Relaxed structures from a DFT study of Pd on Al's site in Al2O3 (R-3c)

They can include metastable forms and reference structures, such as a clean host or a free molecule. Learned potentials proposed many of the starting structures, and made any amorphous part.

A periodic cell (Al75O114Pd, charge +1), relaxed in HSE06:
190
Lattice="4.7529 10.9763 -4.3267 7.1293 -9.6043 -4.3267 -11.8822 -1.372 -4.3267" pbc="T T T"
O -0.729 -1.485 -11.9
O 1.647 0.113 -11.903
O -0.92 1.372 -11.9
Al -0.002 -0.002 -11.062
Al 0 -2.745 -10.577
Al -2.377 1.373 -10.576
Al 2.376 1.372 -10.585
O -1.645 -5.372 -9.732
O -3.831 -4.117 -9.736
O 0.922 -4.115 -9.734
O -1.649 -2.855 -9.736
O 3.104 -2.855 -9.735
O -4.027 -1.261 -9.736
O 0.725 -1.26 -9.74
O 5.479 -1.261 -9.734
O -1.457 0.001 -9.734
O 3.296 0.001 -9.737
O -4.026 1.26 -9.734
O 0.728 1.26 -9.737
O 5.48 1.258 -9.74
O -1.649 2.855 -9.735
O 3.103 2.855 -9.737
O -3.831 4.114 -9.733
O 0.922 4.118 -9.74
O -1.649 5.375 -9.734
Al -4.755 -5.485 -8.892
Al 0.003 -5.484 -8.889
Al -2.378 -1.374 -8.896
Al 2.374 -1.374 -8.911
Al 7.131 -1.372 -8.896
Al -4.749 2.746 -8.89
Al -0.002 2.747 -8.912
Al 4.755 2.744 -8.912
Al -2.375 6.855 -8.889
Al -4.754 -8.23 -8.404
Al -2.379 -4.116 -8.412
Al 2.374 -4.118 -8.414
Al -4.741 0.01 -8.411
Al -0.013 -0.004 -8.424
Al 4.761 -0.009 -8.424
Al 9.506 -0.001 -8.412
Al -2.378 4.119 -8.414
Al 2.379 4.128 -8.424
Al -4.756 8.231 -8.404
O -0.923 -9.606 -7.576
O -3.103 -8.344 -7.576
O -5.482 -6.748 -7.571
O -0.729 -6.75 -7.573
O -3.299 -5.488 -7.573
O 1.454 -5.488 -7.57
O -5.483 -4.227 -7.571
O -0.731 -4.23 -7.571
O 4.02 -4.224 -7.57
O -3.104 -2.632 -7.572
O 1.64 -2.634 -7.574
O 6.398 -2.63 -7.572
O -5.664 -1.37 -7.568
O -0.923 -1.372 -7.573
O 3.825 -1.367 -7.564
O 8.584 -1.372 -7.573
O -3.101 -0.11 -7.572
O 1.644 -0.119 -7.584
O 6.402 -0.113 -7.573
O -5.475 1.489 -7.569
O -0.721 1.486 -7.564
O 4.033 1.483 -7.584
O 8.781 1.483 -7.571
O -3.293 2.746 -7.57
O 6.213 2.738 -7.574
O 1.451 2.751 -7.584
O -5.479 4.004 -7.57
O -0.726 4.012 -7.574
O 4.023 3.997 -7.564
O 8.778 4.003 -7.57
O -7.857 5.598 -7.571
O -3.104 5.601 -7.57
O 1.649 5.601 -7.573
O -5.675 6.859 -7.571
O -0.923 6.864 -7.571
O -3.106 8.122 -7.573
Al 2.376 1.372 -6.843
Al -7.129 -6.861 -6.73
Al -2.378 -6.859 -6.736
Al 2.375 -6.86 -6.73
Al -4.747 -2.751 -6.727
Al -0.014 -2.75 -6.733
Al 4.754 -2.745 -6.73
Al 9.508 -2.735 -6.727
Al -7.112 1.405 -6.71
Al -2.379 1.371 -6.73
Al 7.14 1.363 -6.733
Al -4.753 5.489 -6.73
Al 0.001 5.503 -6.733
Al 4.752 5.49 -6.73
Al -2.375 9.604 -6.736
Al 2.377 -9.603 -6.25
Al -4.755 -5.488 -6.25
Al -2.384 -1.376 -6.255
Al 2.356 -1.414 -6.273
Al 7.135 -1.376 -6.255
Al 4.798 2.748 -6.273
Al -0.027 2.782 -6.273
Al 2.376 6.868 -6.255
Al 0 -5.489 -6.249
Al 4.743 -5.482 -6.247
Al -7.119 -1.383 -6.223
Al -4.744 2.75 -6.247
Al -9.503 2.759 -6.223
Al 7.129 6.849 -6.247
Al -2.378 6.86 -6.249
O 3.102 -8.12 -5.407
O 0.919 -6.86 -5.408
O 5.668 -6.86 -5.408
O -1.648 -5.6 -5.407
O 3.1 -5.6 -5.407
O 7.853 -5.599 -5.405
O -8.776 -4.009 -5.408
O -4.026 -4.005 -5.409
O 0.727 -4.004 -5.407
O 5.477 -4.004 -5.406
O -6.207 -2.75 -5.406
O -1.456 -2.743 -5.409
O 3.294 -2.745 -5.407
O -8.779 -1.483 -5.418
O -4.028 -1.485 -5.409
O 0.726 -1.483 -5.41
O 5.489 -1.491 -5.409
O -6.4 0.114 -5.405
O -1.66 0.108 -5.409
O 3.15 0.097 -5.45
O 0.884 1.339 -5.45
O -8.586 1.371 -5.418
O -3.831 1.374 -5.407
O 5.673 1.371 -5.41
O -6.4 2.637 -5.408
O -1.649 2.635 -5.407
O 3.093 2.68 -5.45
O -4.025 4.231 -5.407
O 0.728 4.228 -5.41
O 5.482 4.226 -5.407
O -1.456 5.488 -5.407
O 3.299 5.499 -5.409
O 0.728 6.748 -5.409
O 5.481 6.746 -5.406
O 3.103 8.346 -5.409
O 0.92 9.604 -5.409
Al 4.747 -8.232 -4.562
Al -2.379 -4.114 -4.57
Al 2.375 -4.121 -4.564
Al -9.506 0 -4.572
Al -4.75 0 -4.565
Al -0.051 -0.041 -4.554
Al 4.813 -0.022 -4.554
Al -2.381 4.119 -4.564
Al 2.365 4.18 -4.554
Al 4.751 8.229 -4.565
Pd 2.376 1.372 -4.171
Al 2.379 -6.86 -4.088
Al 0.002 -2.76 -4.084
Al 4.752 -2.753 -4.085
Al -4.753 -2.743 -4.085
Al -7.128 1.371 -4.078
Al -2.385 1.377 -4.085
Al -0.015 5.494 -4.084
Al 4.76 5.492 -4.084
O 4.028 -1.252 -3.251
O -0.723 1.253 -3.251
O 3.822 4.115 -3.251
O 1.647 -5.382 -3.243
O -0.922 -4.12 -3.245
O 3.83 -4.118 -3.243
O -3.105 -2.856 -3.246
O 1.649 -2.864 -3.242
O -5.48 -1.26 -3.247
O -0.732 -1.271 -3.242
O 1.426 -0.066 -3.237
O -3.297 0.001 -3.244
O -5.48 1.261 -3.244
O 4.096 1.268 -3.237
O -3.106 2.858 -3.243
O 1.605 2.914 -3.237
O -0.93 4.119 -3.242
O 1.641 5.385 -3.242
Al -2.386 -1.374 -2.401
Al 2.395 -1.404 -2.383
Al -0.038 2.744 -2.383
Al -0.015 -0.004 -1.896
O 0.921 -1.375 -1.079
O -1.655 -0.11 -1.079
O 0.728 1.484 -1.092

A periodic cell (Al75O114Pd, net moment 1 μB), relaxed in HSE06:
190
Lattice="4.7529 10.9763 -4.3267 7.1293 -9.6043 -4.3267 -11.8822 -1.372 -4.3267" pbc="T T T"
O -0.734 -1.488 -11.885
O 1.645 0.113 -11.897
O -0.921 1.372 -11.898
Al -0.002 -0.002 -11.055
Al 0.003 -2.744 -10.569
Al -2.375 1.373 -10.575
Al 2.374 1.371 -10.586
O -1.647 -5.374 -9.734
O -3.831 -4.114 -9.732
O 0.922 -4.117 -9.729
O -1.648 -2.856 -9.732
O 3.104 -2.855 -9.731
O -4.022 -1.26 -9.736
O 0.728 -1.259 -9.731
O 5.479 -1.261 -9.736
O -1.455 0.002 -9.732
O 3.297 0 -9.741
O -4.021 1.261 -9.733
O 0.727 1.26 -9.739
O 5.482 1.26 -9.745
O -1.647 2.856 -9.735
O 3.102 2.857 -9.748
O -3.828 4.114 -9.733
O 0.92 4.119 -9.743
O -1.65 5.377 -9.733
Al -4.757 -5.483 -8.89
Al 0.001 -5.487 -8.891
Al -2.374 -1.372 -8.892
Al 2.378 -1.369 -8.899
Al 7.128 -1.374 -8.893
Al -4.747 2.745 -8.891
Al 0.002 2.747 -8.905
Al 4.754 2.748 -8.915
Al -2.38 6.857 -8.89
Al -4.753 -8.229 -8.409
Al -2.377 -4.116 -8.413
Al 2.375 -4.114 -8.411
Al -4.745 0.006 -8.411
Al 0 0.002 -8.411
Al 4.758 -0.002 -8.422
Al 9.506 -0.001 -8.409
Al -2.376 4.118 -8.413
Al 2.383 4.123 -8.423
Al -4.766 8.226 -8.403
O -0.924 -9.607 -7.577
O -3.104 -8.344 -7.577
O -5.484 -6.748 -7.568
O -0.728 -6.749 -7.576
O -3.299 -5.485 -7.573
O 1.455 -5.487 -7.572
O -5.484 -4.228 -7.569
O -0.728 -4.229 -7.573
O 4.02 -4.224 -7.568
O -3.101 -2.633 -7.571
O 1.644 -2.63 -7.572
O 6.4 -2.632 -7.571
O -5.652 -1.38 -7.572
O -0.92 -1.37 -7.571
O 3.831 -1.372 -7.574
O 8.582 -1.369 -7.568
O -3.101 -0.111 -7.57
O 1.655 -0.105 -7.575
O 6.401 -0.112 -7.572
O -5.467 1.491 -7.567
O -0.729 1.487 -7.571
O 4.039 1.489 -7.602
O 8.78 1.483 -7.569
O -3.291 2.746 -7.569
O 1.443 2.75 -7.599
O 6.22 2.741 -7.579
O -5.478 4.004 -7.569
O -0.73 4.011 -7.573
O 4.051 4.026 -7.618
O 8.78 4.004 -7.57
O -7.854 5.596 -7.566
O -3.106 5.599 -7.569
O 1.648 5.597 -7.574
O -5.674 6.854 -7.555
O -0.926 6.86 -7.571
O -3.109 8.119 -7.573
Al 2.394 1.402 -6.778
Al -7.129 -6.86 -6.729
Al -2.379 -6.859 -6.737
Al 2.376 -6.859 -6.732
Al -4.746 -2.749 -6.728
Al -0.008 -2.747 -6.727
Al 4.753 -2.742 -6.728
Al 9.508 -2.736 -6.729
Al -7.11 1.399 -6.714
Al -2.375 1.37 -6.726
Al 7.136 1.367 -6.729
Al -4.753 5.486 -6.725
Al 0 5.496 -6.729
Al 4.753 5.493 -6.738
Al -2.378 9.603 -6.735
Al 2.375 -9.601 -6.251
Al -4.756 -5.488 -6.25
Al -0.001 -5.488 -6.251
Al 2.363 -1.389 -6.263
Al 7.133 -1.374 -6.251
Al -0.018 2.767 -6.266
Al 4.79 2.764 -6.285
Al 2.375 6.863 -6.251
Al 4.747 -5.483 -6.248
Al -7.125 -1.376 -6.23
Al -2.378 -1.374 -6.248
Al -4.742 2.747 -6.248
Al -9.512 2.758 -6.241
Al 7.127 6.847 -6.248
Al -2.379 6.859 -6.248
O 3.12 2.765 -5.572
O 3.163 0.091 -5.458
O 3.106 -8.12 -5.408
O 0.928 -6.861 -5.421
O 5.668 -6.859 -5.405
O -1.653 -5.597 -5.418
O 3.104 -5.599 -5.407
O 7.849 -5.593 -5.393
O -8.78 -4.014 -5.405
O -4.029 -4.006 -5.409
O 0.725 -4.008 -5.408
O 5.477 -4.002 -5.406
O -1.46 -2.751 -5.415
O -6.21 -2.748 -5.405
O 3.293 -2.744 -5.407
O -8.787 -1.489 -5.413
O -4.025 -1.486 -5.405
O 0.722 -1.49 -5.41
O 5.488 -1.488 -5.406
O -6.393 0.113 -5.392
O -1.655 0.108 -5.405
O -8.584 1.374 -5.416
O -3.83 1.373 -5.405
O 0.874 1.35 -5.447
O 5.679 1.379 -5.413
O -6.397 2.637 -5.408
O -1.652 2.637 -5.408
O -4.024 4.23 -5.406
O 0.723 4.231 -5.411
O 5.495 4.235 -5.416
O -1.458 5.49 -5.406
O 3.304 5.507 -5.412
O 0.724 6.749 -5.41
O 5.482 6.745 -5.404
O 3.094 8.339 -5.397
O 0.914 9.604 -5.407
Al 4.751 -8.234 -4.563
Al -2.381 -4.117 -4.569
Al 2.372 -4.119 -4.563
Al -9.51 -0.001 -4.578
Al -4.749 -0.001 -4.562
Al 4.793 -0.006 -4.555
Al -2.378 4.119 -4.562
Al 2.382 4.141 -4.583
Al 4.743 8.217 -4.552
Al -0.025 -0.033 -4.534
Al 2.381 -6.861 -4.09
Al -0.006 -2.751 -4.08
Al -4.758 -2.746 -4.086
Al 4.748 -2.745 -4.084
Al -7.129 1.368 -4.082
Al -2.378 1.372 -4.084
Pd 2.383 1.374 -4.119
Al -0.002 5.488 -4.082
Al 4.759 5.487 -4.091
O 3.832 4.112 -3.258
O 1.653 -5.385 -3.246
O -0.927 -4.118 -3.248
O 3.833 -4.118 -3.243
O -3.118 -2.866 -3.242
O 1.644 -2.885 -3.238
O -5.482 -1.263 -3.245
O -0.789 -1.297 -3.247
O 4.021 -1.255 -3.246
O 1.331 -0.177 -3.186
O -3.305 0.002 -3.241
O -5.481 1.263 -3.243
O -0.734 1.254 -3.243
O 4.137 1.263 -3.209
O -3.106 2.857 -3.244
O 1.601 2.956 -3.213
O -0.931 4.121 -3.239
O 1.651 5.401 -3.249
Al -2.401 -1.382 -2.399
Al 2.372 -1.409 -2.385
Al -0.028 2.738 -2.387
Al -0.011 -0.035 -1.898
O -1.657 -0.117 -1.073
O 0.722 1.479 -1.087
O 0.909 -1.399 -1.036

A periodic cell (Al75O114Pd, charge -1, net moment 2 μB), relaxed in HSE06:
190
Lattice="4.7529 10.9763 -4.3267 7.1293 -9.6043 -4.3267 -11.8822 -1.372 -4.3267" pbc="T T T"
O -0.732 -1.483 -11.898
O 1.644 0.11 -11.895
O -0.932 1.37 -11.901
Al 0.001 0.003 -11.055
Al -0.001 -2.746 -10.581
Al -2.38 1.369 -10.579
Al 2.379 1.377 -10.578
O -1.652 -5.37 -9.74
O -3.83 -4.113 -9.729
O 0.916 -4.119 -9.739
O -1.648 -2.855 -9.741
O 3.092 -2.865 -9.728
O -4.024 -1.262 -9.728
O 0.715 -1.267 -9.728
O -1.46 -0.001 -9.737
O -4.024 1.257 -9.73
O 0.713 1.264 -9.736
O -1.65 2.851 -9.736
O 3.101 2.871 -9.728
O -3.837 4.103 -9.745
O 0.915 4.124 -9.729
O -1.652 5.368 -9.74
O 5.494 -1.375 -9.604
O 3.19 0.045 -9.604
O 5.573 1.33 -9.604
Al -4.756 -5.483 -8.894
Al -0.003 -5.478 -8.895
Al -2.376 -1.374 -8.899
Al 2.359 -1.38 -8.87
Al 7.144 -1.383 -8.87
Al -4.757 2.74 -8.894
Al 0.001 2.744 -8.896
Al 4.754 2.763 -8.87
Al -2.402 6.834 -8.903
Al -4.776 -8.222 -8.413
Al -2.377 -4.116 -8.416
Al 2.378 -4.118 -8.417
Al -4.752 -0.001 -8.41
Al -0.001 0.003 -8.412
Al 4.752 0 -8.437
Al 9.506 0.003 -8.417
Al -2.374 4.091 -8.413
Al 2.373 4.115 -8.417
Al -4.781 8.222 -8.424
O -1.057 -9.411 -7.635
O -3.174 -8.308 -7.564
O -5.495 -6.738 -7.575
O -0.731 -6.717 -7.58
O -3.302 -5.484 -7.573
O 1.457 -5.486 -7.572
O -5.481 -4.223 -7.568
O -0.728 -4.217 -7.577
O 4.027 -4.224 -7.571
O -3.099 -2.637 -7.584
O 1.645 -2.64 -7.568
O -5.675 -1.37 -7.567
O -0.921 -1.374 -7.574
O 8.592 -1.371 -7.568
O -3.098 -0.111 -7.58
O -5.485 1.481 -7.568
O -0.73 1.485 -7.572
O 8.772 1.484 -7.571
O -3.301 2.727 -7.575
O 1.457 2.74 -7.571
O -5.483 3.999 -7.573
O -0.722 3.997 -7.574
O 4.02 4.011 -7.568
O 8.779 4.005 -7.572
O -3.101 5.522 -7.565
O -7.867 5.594 -7.577
O 1.649 5.596 -7.572
O -5.701 6.842 -7.58
O -0.918 6.857 -7.568
O -3.204 7.907 -7.635
O 6.423 -2.655 -7.531
O 3.82 -1.371 -7.542
O 1.617 -0.12 -7.531
O 6.405 -0.122 -7.542
O 4.032 1.492 -7.542
O 6.216 2.774 -7.531
Pd -2.377 9.604 -6.787
Al -7.136 -6.86 -6.73
Al -2.382 -6.864 -6.738
Al 2.377 -6.863 -6.728
Al -4.746 -2.736 -6.732
Al 0.002 -2.744 -6.73
Al 4.755 -2.738 -6.729
Al 9.504 -2.741 -6.73
Al -7.141 1.375 -6.732
Al -2.375 1.366 -6.73
Al 2.38 1.367 -6.729
Al 7.122 1.371 -6.729
Al -4.748 5.485 -6.738
Al -0.004 5.488 -6.728
Al 4.751 5.485 -6.73
Al 2.378 -9.609 -6.252
Al -4.756 -5.487 -6.252
Al -0.002 -5.487 -6.255
Al 4.751 -5.484 -6.253
Al -2.362 -1.373 -6.263
Al -4.753 2.741 -6.252
Al 0.004 2.743 -6.253
Al -9.513 2.757 -6.264
Al 7.121 6.847 -6.263
Al -2.383 6.86 -6.252
Al 2.377 6.86 -6.255
Al -7.13 -1.372 -6.227
Al 2.379 -1.369 -6.24
Al 7.124 -1.371 -6.24
Al 4.753 2.739 -6.24
O -8.796 -4.029 -5.456
O -3.996 -1.487 -5.456
O -8.598 1.399 -5.456
O 3.114 -8.11 -5.409
O 5.67 -6.857 -5.409
O 0.921 -6.847 -5.402
O -1.65 -5.595 -5.412
O 3.105 -5.596 -5.41
O 7.848 -5.589 -5.419
O -4.019 -4.008 -5.411
O 0.727 -4.006 -5.414
O 5.476 -4.005 -5.403
O -6.206 -2.748 -5.399
O -1.449 -2.746 -5.413
O 3.295 -2.745 -5.402
O -8.784 -1.485 -5.399
O 0.728 -1.488 -5.402
O 5.479 -1.485 -5.394
O -6.401 0.116 -5.399
O -1.636 0.114 -5.419
O 3.103 0.113 -5.394
O -3.824 1.374 -5.413
O 0.922 1.375 -5.403
O 5.675 1.372 -5.394
O -6.403 2.64 -5.411
O -1.645 2.634 -5.409
O 3.103 2.634 -5.402
O -4.03 4.219 -5.402
O 0.73 4.225 -5.41
O 5.476 4.229 -5.402
O -1.452 5.474 -5.409
O 3.296 5.489 -5.414
O 0.738 6.741 -5.402
O 5.475 6.743 -5.413
O 3.108 8.342 -5.412
O 0.935 9.599 -5.401
Al 4.751 -8.234 -4.569
Al -2.367 -4.119 -4.568
Al 2.374 -4.116 -4.572
Al -9.517 0.034 -4.576
Al -4.718 -0.008 -4.576
Al 0.005 -0.001 -4.567
Al 4.752 0 -4.554
Al -2.378 4.118 -4.569
Al 2.377 4.118 -4.572
Al 4.745 8.225 -4.568
Al 2.379 -6.861 -4.086
Al -4.732 -2.763 -4.097
Al -0.001 -2.744 -4.09
Al 4.75 -2.745 -4.084
Al -7.125 1.4 -4.097
Al -2.357 1.387 -4.086
Al 2.376 1.374 -4.084
Al -0.003 5.486 -4.086
Al 4.752 5.488 -4.09
O -0.912 -4.122 -3.25
O 3.829 -4.123 -3.253
O -3.076 -2.869 -3.254
O 1.642 -2.859 -3.257
O -5.246 -1.24 -3.308
O 1.643 2.861 -3.253
O 3.832 4.123 -3.257
O 1.646 -5.376 -3.247
O -0.723 -1.259 -3.246
O 4.027 -1.261 -3.24
O -3.233 0.042 -3.238
O 1.459 -0.002 -3.241
O -5.48 1.265 -3.241
O -0.712 1.267 -3.248
O 4.023 1.259 -3.24
O -3.101 2.865 -3.247
O -0.922 4.114 -3.245
O 1.649 5.378 -3.247
Al -2.378 -1.366 -2.411
Al 2.379 -1.383 -2.405
Al 0.003 2.749 -2.403
Al 0.002 0.001 -1.925
O 0.913 -1.376 -1.084
O -1.64 -0.111 -1.075
O 0.721 1.49 -1.086

A periodic cell (Al75O114Pd, charge +1), relaxed in DD-r2SCAN (32.2% exact exchange):
190
Lattice="4.7188 10.8976 -4.2966 7.0782 -9.5354 -4.2966 -11.797 -1.3622 -4.2966" pbc="T T T"
O -0.723 -1.474 -11.817
O 1.635 0.111 -11.82
O -0.913 1.362 -11.817
Al -0.002 -0.002 -10.984
Al 0 -2.726 -10.504
Al -2.36 1.363 -10.503
Al 2.359 1.362 -10.512
O -1.633 -5.335 -9.665
O -3.804 -4.088 -9.668
O 0.914 -4.086 -9.666
O -1.637 -2.834 -9.668
O 3.083 -2.834 -9.667
O -3.998 -1.253 -9.667
O 0.721 -1.252 -9.671
O 5.44 -1.253 -9.666
O -1.447 0.001 -9.666
O 3.272 0.001 -9.668
O 5.442 1.25 -9.671
O -3.997 1.251 -9.666
O 0.724 1.252 -9.668
O -1.637 2.833 -9.667
O 3.081 2.833 -9.668
O -3.804 4.084 -9.665
O 0.915 4.088 -9.672
O -1.637 5.337 -9.666
Al -4.721 -5.446 -8.829
Al 0.003 -5.445 -8.826
Al -2.361 -1.365 -8.833
Al 2.357 -1.365 -8.848
Al 7.08 -1.362 -8.833
Al -4.715 2.725 -8.827
Al -0.002 2.727 -8.848
Al 4.721 2.724 -8.848
Al -2.358 6.806 -8.826
Al -2.361 -4.087 -8.354
Al 2.357 -4.089 -8.356
Al -4.707 0.009 -8.353
Al -0.013 -0.004 -8.366
Al 4.727 -0.009 -8.366
Al 9.438 -0.002 -8.354
Al -2.361 4.089 -8.356
Al 2.362 4.099 -8.366
Al -4.72 -8.171 -8.346
Al -4.721 8.171 -8.346
O -0.915 -9.537 -7.523
O -3.081 -8.284 -7.523
O -5.443 -6.7 -7.518
O -0.724 -6.702 -7.52
O -3.274 -5.448 -7.52
O 1.444 -5.449 -7.517
O -5.444 -4.196 -7.518
O -0.726 -4.199 -7.518
O 3.991 -4.193 -7.517
O -3.082 -2.614 -7.52
O 1.629 -2.616 -7.521
O 6.352 -2.612 -7.519
O -5.622 -1.361 -7.515
O -0.916 -1.362 -7.519
O 3.799 -1.357 -7.511
O 8.523 -1.362 -7.52
O -3.079 -0.109 -7.519
O 1.632 -0.117 -7.53
O 6.355 -0.112 -7.519
O -5.436 1.477 -7.516
O -0.716 1.475 -7.511
O 4.003 1.472 -7.53
O 8.718 1.471 -7.518
O -3.269 2.726 -7.517
O 1.442 2.731 -7.53
O 6.169 2.719 -7.521
O -5.44 3.976 -7.517
O -0.721 3.983 -7.521
O 3.994 3.968 -7.511
O 8.714 3.975 -7.517
O -7.801 5.557 -7.518
O -3.082 5.56 -7.517
O 1.637 5.56 -7.519
O -5.633 6.809 -7.518
O -0.915 6.814 -7.518
O -3.084 8.064 -7.52
Al 2.359 1.362 -6.796
Al -7.078 -6.812 -6.682
Al -2.361 -6.81 -6.687
Al 2.358 -6.811 -6.682
Al -4.713 -2.731 -6.68
Al -0.013 -2.73 -6.685
Al 4.72 -2.726 -6.682
Al 9.44 -2.716 -6.68
Al -7.06 1.394 -6.662
Al -2.362 1.361 -6.682
Al 7.089 1.354 -6.685
Al -4.719 5.449 -6.682
Al 0.001 5.462 -6.685
Al 4.718 5.45 -6.682
Al -2.358 9.535 -6.687
Al 2.36 -9.535 -6.207
Al -4.721 -5.449 -6.207
Al 0 -5.449 -6.206
Al 4.709 -5.444 -6.204
Al -7.068 -1.372 -6.181
Al -2.367 -1.366 -6.212
Al 2.34 -1.403 -6.23
Al 7.084 -1.367 -6.212
Al -9.435 2.739 -6.181
Al -4.71 2.73 -6.204
Al 4.763 2.728 -6.23
Al -0.026 2.761 -6.23
Al -2.36 6.81 -6.206
Al 2.359 6.819 -6.212
Al 7.078 6.8 -6.204
O 3.08 -8.063 -5.369
O 0.912 -6.811 -5.37
O 5.627 -6.811 -5.37
O -1.636 -5.559 -5.37
O 3.079 -5.559 -5.369
O 7.797 -5.558 -5.367
O -8.713 -3.981 -5.37
O -3.996 -3.977 -5.371
O 0.722 -3.976 -5.37
O 5.438 -3.976 -5.369
O -6.163 -2.73 -5.368
O -1.446 -2.723 -5.371
O 3.27 -2.725 -5.369
O -8.716 -1.472 -5.38
O -3.998 -1.474 -5.371
O 0.722 -1.471 -5.371
O 5.45 -1.48 -5.372
O -6.354 0.113 -5.367
O -1.648 0.106 -5.372
O 3.126 0.095 -5.407
O 0.879 1.331 -5.407
O -8.525 1.361 -5.38
O -3.804 1.364 -5.369
O 5.631 1.361 -5.371
O -6.353 2.618 -5.37
O -1.636 2.616 -5.369
O 3.072 2.659 -5.407
O -3.995 4.199 -5.369
O 0.724 4.196 -5.371
O 5.443 4.195 -5.369
O -1.445 5.449 -5.37
O 3.275 5.46 -5.372
O 0.723 6.7 -5.371
O 5.442 6.698 -5.369
O 3.082 8.285 -5.371
O 0.913 9.535 -5.371
Al 4.713 -8.173 -4.53
Al -2.362 -4.085 -4.537
Al 2.358 -4.091 -4.531
Al -9.438 0 -4.538
Al -4.716 0 -4.532
Al -0.051 -0.041 -4.521
Al 4.779 -0.023 -4.521
Al -2.363 4.09 -4.531
Al 2.348 4.151 -4.521
Al 4.717 8.17 -4.532
Al 2.362 -6.811 -4.06
Al -4.718 -2.723 -4.057
Al 0.002 -2.74 -4.056
Al 4.718 -2.734 -4.057
Al -2.367 1.367 -4.057
Pd 2.359 1.362 -4.141
Al -0.015 5.454 -4.056
Al 4.727 5.453 -4.057
Al -7.076 1.361 -4.05
O 1.635 -5.344 -3.22
O -0.915 -4.09 -3.223
O 3.803 -4.089 -3.22
O -3.083 -2.835 -3.223
O 1.637 -2.843 -3.219
O -5.441 -1.252 -3.224
O -0.728 -1.262 -3.219
O 3.999 -1.243 -3.228
O 1.418 -0.063 -3.213
O -3.272 0.001 -3.221
O -0.717 1.244 -3.228
O -5.441 1.253 -3.221
O 4.064 1.26 -3.213
O -3.084 2.836 -3.22
O 1.595 2.889 -3.213
O -0.922 4.089 -3.219
O 3.795 4.085 -3.228
O 1.63 5.347 -3.219
Al -2.369 -1.365 -2.383
Al 2.377 -1.394 -2.365
Al -0.037 2.724 -2.365
Al -0.015 -0.005 -1.884
O 0.914 -1.366 -1.071
O -1.643 -0.109 -1.071
O 0.723 1.472 -1.084
